Relaxed structures: Fm-3m MgO(100) on Fd-3m ZnCr2O4(100)

4 cells of MgO(100) on 1 of ZnCr2O4(100), with [01-1] along [011]; the film is strained by −0.3% and −1.5% in the plane and +0.8% along its normal. The learned potential PET-MAD placed the film on the substrate, for up to three pairs of terminations. DFT then relaxed up to 6 Å on each side of the interface, with the rest of the substrate held and the rest of the film rigid, and the same atoms of each slab alone.

The interface (18 Cr, 36 Mg, 72 O and 9 Zn atoms), relaxed in r2SCAN+rVV10:
135
Lattice="5.8641 0 0 -0.0701 5.8637 0 0 0 51.2" pbc="T T F"
O 5.64 0.025 6.55
O 0.963 3.127 6.646
Cr 0.5 1.507 6.954
Zn 0.007 4.417 7.645
O 1.57 1.398 8.709
O 4.154 1.536 8.727
Cr 2.834 2.919 8.879
O 4.186 4.396 8.867
Cr 2.992 0.053 8.951
O 1.605 4.446 8.968
Zn 5.77 1.459 9.882
O 2.878 3.068 10.849
Cr 1.419 4.415 10.938
Cr 4.354 4.374 10.917
O 2.906 5.735 10.883
O 5.822 3.061 11.018
O -0.068 5.73 11.022
Zn 2.916 1.482 11.996
O 1.291 4.415 12.916
O 4.468 4.38 12.916
Cr 0 0 13.016
Cr -0.035 2.932 13.016
O 4.503 1.449 13.115
O 1.326 1.483 13.115
Zn 2.88 4.398 14.058
O 5.845 0.122 15.002
O -0.016 2.809 15.002
Cr 1.448 1.466 15.101
Cr 4.381 1.466 15.101
O 2.913 0.122 15.2
O 2.916 2.809 15.2
Zn -0.052 4.398 16.144
O 1.571 1.449 17.088
O 4.258 1.483 17.088
Cr 2.932 0 17.187
Cr 2.897 2.932 17.187
O 1.536 4.38 17.286
O 4.223 4.415 17.286
Zn -0.018 1.466 18.23
O 2.878 3.054 19.173
O 2.881 5.741 19.173
Cr 1.413 4.398 19.273
Cr 4.346 4.398 19.273
O 5.81 3.054 19.372
O -0.051 5.741 19.372
Zn 2.919 1.465 20.3
O 1.293 4.428 21.255
O 4.462 4.392 21.255
Cr 5.862 0.003 21.354
O 1.319 1.51 21.431
O 4.509 1.469 21.436
Cr 5.826 2.957 21.358
Zn 2.878 4.442 22.465
O 5.845 0.176 23.319
Cr 1.496 1.461 23.342
O -0.014 2.79 23.314
O 2.914 0.225 23.436
Cr 4.33 1.489 23.367
O 2.901 2.832 23.6
Zn -0.034 4.42 24.439
Cr 2.91 3.395 25.578
O 1.42 4.293 25.616
O 4.365 4.34 25.614
O 2.905 3.12 27.529
Mg 1.356 4.668 27.651
Mg 4.403 4.666 27.663
O 0.003 0.257 27.798
O 2.931 0.252 27.8
Mg 4.416 1.666 27.847
Mg 1.42 1.673 27.852
O -0.032 3.127 27.86
Mg 0.003 0.218 29.898
Mg 2.933 0.217 29.879
O 1.468 1.71 29.913
O 4.363 1.71 29.913
Mg -0.035 3.179 29.891
Mg 2.897 3.183 29.947
O 1.427 4.622 29.891
O 4.334 4.623 29.887
O 0 0.234 32.008
O 2.933 0.233 32.019
Mg 1.45 1.7 32.015
Mg 4.38 1.7 32.014
O -0.035 3.169 32.017
O 2.897 3.17 32.027
Mg 1.414 4.635 32.017
Mg 4.346 4.635 32.017
Mg 0 0.236 34.13
Mg 2.932 0.236 34.13
O 1.449 1.702 34.13
O 4.381 1.702 34.13
Mg -0.035 3.167 34.13
Mg 2.897 3.167 34.13
O 1.414 4.633 34.13
O 4.346 4.633 34.13
O 0 0.236 36.238
O 2.932 0.236 36.238
Mg 1.449 1.702 36.238
Mg 4.381 1.702 36.238
O -0.035 3.167 36.238
O 2.897 3.167 36.238
Mg 1.414 4.633 36.238
Mg 4.346 4.633 36.238
Mg 0 0.236 38.346
Mg 2.932 0.236 38.346
O 1.449 1.702 38.346
O 4.381 1.702 38.346
Mg -0.035 3.167 38.346
Mg 2.897 3.167 38.346
O 1.414 4.633 38.346
O 4.346 4.633 38.346
O -0.001 0.235 40.439
O 2.931 0.235 40.439
O -0.036 3.167 40.439
O 2.896 3.167 40.439
Mg 1.447 1.702 40.457
Mg 4.379 1.702 40.457
Mg 1.412 4.633 40.457
Mg 4.344 4.633 40.457
O 1.446 1.701 42.542
O 4.378 1.701 42.542
O 1.411 4.633 42.542
O 4.343 4.633 42.542
Mg -0.002 0.235 42.561
Mg 2.93 0.235 42.561
Mg -0.037 3.167 42.561
Mg 2.895 3.167 42.561
O -0.002 0.235 44.674
O 2.93 0.235 44.674
Mg 1.446 1.701 44.661
Mg 4.378 1.701 44.661
O -0.037 3.167 44.674
O 2.895 3.167 44.674
Mg 1.411 4.633 44.661
Mg 4.343 4.633 44.661

The strained slab of Fm-3m MgO(100) alone (36 Mg and 36 O atoms), relaxed in r2SCAN+rVV10:
72
Lattice="5.8641 0 0 -0.0701 5.8637 0 0 0 30.24" pbc="T T F"
O 0.001 0.227 6.651
O 2.933 0.227 6.651
Mg 1.449 1.693 6.69
Mg 4.381 1.693 6.69
O -0.034 3.159 6.651
O 2.898 3.159 6.651
Mg 1.414 4.625 6.69
Mg 4.346 4.625 6.69
Mg 0.001 0.227 8.783
Mg 2.933 0.227 8.783
O 1.449 1.693 8.79
O 4.381 1.693 8.79
Mg -0.034 3.159 8.783
Mg 2.898 3.159 8.783
O 1.414 4.625 8.79
O 4.346 4.625 8.79
O 0.001 0.227 10.899
O 2.933 0.227 10.899
Mg 1.449 1.693 10.9
Mg 4.381 1.693 10.9
O -0.034 3.159 10.899
O 2.898 3.159 10.899
Mg 1.414 4.625 10.9
Mg 4.346 4.625 10.9
Mg 0.001 0.227 13.012
Mg 2.933 0.227 13.012
O 1.45 1.693 13.012
O 4.382 1.693 13.012
Mg -0.034 3.159 13.012
Mg 2.898 3.159 13.012
O 1.415 4.625 13.012
O 4.347 4.625 13.012
O 0.001 0.227 15.12
O 2.933 0.227 15.12
Mg 1.45 1.693 15.12
Mg 4.382 1.693 15.12
O -0.034 3.159 15.12
O 2.898 3.159 15.12
Mg 1.415 4.625 15.12
Mg 4.347 4.625 15.12
Mg 0.001 0.227 17.228
Mg 2.933 0.227 17.228
O 1.45 1.693 17.228
O 4.382 1.693 17.228
Mg -0.034 3.159 17.228
Mg 2.898 3.159 17.228
O 1.415 4.625 17.228
O 4.347 4.625 17.228
O -0.001 0.226 19.321
O 2.931 0.226 19.321
Mg 1.448 1.693 19.339
Mg 4.38 1.693 19.339
O -0.036 3.158 19.321
O 2.896 3.158 19.321
Mg 1.413 4.625 19.339
Mg 4.345 4.625 19.339
Mg -0.002 0.226 21.444
Mg 2.93 0.226 21.444
O 1.447 1.692 21.425
O 4.379 1.692 21.425
Mg -0.037 3.158 21.444
Mg 2.895 3.158 21.444
O 1.412 4.624 21.425
O 4.344 4.624 21.425
Mg 1.447 1.692 23.543
Mg 4.379 1.692 23.543
Mg 1.412 4.624 23.543
Mg 4.344 4.624 23.543
O -0.001 0.227 23.557
O 2.931 0.227 23.557
O -0.036 3.159 23.557
O 2.896 3.159 23.557

The interface (18 Cr, 36 Mg, 72 O and 9 Zn atoms), relaxed in r2SCAN+rVV10:
135
Lattice="5.8641 0 0 -0.0701 5.8637 0 0 0 51.84" pbc="T T F"
O 0.386 0.128 6.785
O 2.293 2.94 7.181
Cr 1.266 1.533 7.255
Zn -0.014 4.917 8.261
Cr 2.898 3.001 8.99
O 4.161 1.53 9.114
O 1.526 1.418 9.193
O 4.214 4.498 9.218
O 1.581 4.51 9.345
Cr 2.959 0.134 9.431
Zn 5.731 1.479 10.272
O 2.897 3.095 11.155
Cr 1.427 4.387 11.312
Cr 4.345 4.372 11.312
O 2.903 5.741 11.31
O 5.818 3.069 11.404
O 5.789 5.723 11.402
Zn 2.915 1.546 12.353
O 1.291 4.415 13.295
O 4.468 4.38 13.295
Cr 0 0 13.394
Cr -0.035 2.932 13.394
O 4.503 1.449 13.494
O 1.326 1.483 13.494
Zn 2.88 4.398 14.437
O 5.845 0.122 15.381
O -0.016 2.809 15.381
Cr 1.448 1.466 15.48
Cr 4.381 1.466 15.48
O 2.913 0.122 15.579
O 2.916 2.809 15.579
Zn -0.052 4.398 16.523
O 1.571 1.449 17.466
O 4.258 1.483 17.466
Cr 2.932 0 17.566
Cr 2.897 2.932 17.566
O 1.536 4.38 17.665
O 4.223 4.415 17.665
Zn -0.018 1.466 18.608
O 2.878 3.054 19.552
O 2.881 5.741 19.552
Cr 1.413 4.398 19.651
Cr 4.346 4.398 19.651
O 5.81 3.054 19.751
O -0.051 5.741 19.751
Zn 2.866 1.465 20.69
O 1.282 4.423 21.631
O 4.469 4.388 21.64
Cr 0.006 0.009 21.725
Cr -0.025 2.937 21.736
O 4.502 1.461 21.798
O 1.313 1.488 21.855
Zn 2.849 4.47 22.797
O 5.802 0.162 23.721
Cr 4.3 1.483 23.692
O 5.815 2.821 23.7
O 2.929 0.204 23.857
Cr 1.458 1.478 23.91
O 2.908 2.846 23.93
Zn 5.327 4.431 24.642
O 1.516 1.728 25.835
Cr 2.756 3.035 25.931
O 4.192 4.116 26.032
Mg 1.268 1.46 27.934
O 2.731 2.976 27.903
Mg 4.253 4.466 28.041
O 2.793 0.039 28.167
O 5.73 0.037 28.163
Mg 4.279 1.466 28.216
O 5.7 2.956 28.196
Mg 1.237 4.47 28.237
Mg 2.79 0.045 30.251
Mg 5.731 0.045 30.267
O 1.324 1.513 30.279
O 4.228 1.516 30.269
Mg 2.754 2.966 30.316
Mg 5.697 2.962 30.256
O 1.289 4.426 30.277
O 4.195 4.424 30.256
O 2.796 0.039 32.389
O 5.725 0.04 32.379
Mg 1.311 1.505 32.383
Mg 4.243 1.505 32.393
O 2.761 2.973 32.397
O 5.691 2.973 32.387
Mg 1.276 4.44 32.392
Mg 4.209 4.439 32.38
Mg 2.795 0.042 34.502
Mg 5.727 0.042 34.502
O 1.312 1.508 34.502
O 4.244 1.508 34.502
Mg 2.76 2.974 34.502
Mg 5.692 2.974 34.502
O 1.276 4.44 34.502
O 4.209 4.44 34.502
O 2.795 0.042 36.61
O 5.727 0.042 36.61
Mg 1.312 1.508 36.61
Mg 4.244 1.508 36.61
O 2.76 2.974 36.61
O 5.692 2.974 36.61
Mg 1.276 4.44 36.61
Mg 4.209 4.44 36.61
Mg 2.795 0.042 38.718
Mg 5.727 0.042 38.718
O 1.312 1.508 38.718
O 4.244 1.508 38.718
Mg 2.76 2.974 38.718
Mg 5.692 2.974 38.718
O 1.276 4.44 38.718
O 4.209 4.44 38.718
O 2.794 0.042 40.811
O 5.726 0.042 40.811
Mg 1.31 1.508 40.829
Mg 4.242 1.508 40.829
O 2.758 2.974 40.811
O 5.691 2.974 40.811
Mg 1.275 4.44 40.829
Mg 4.207 4.44 40.829
Mg 2.792 0.042 42.933
Mg 5.725 0.042 42.933
O 1.309 1.507 42.914
O 4.241 1.507 42.914
Mg 2.758 2.973 42.933
Mg 5.689 2.973 42.933
O 1.274 4.439 42.914
O 4.206 4.439 42.914
O 2.793 0.042 45.046
O 5.725 0.042 45.046
Mg 1.309 1.508 45.032
Mg 4.241 1.508 45.032
O 2.758 2.974 45.046
O 5.69 2.974 45.046
Mg 1.274 4.44 45.032
Mg 4.206 4.44 45.032
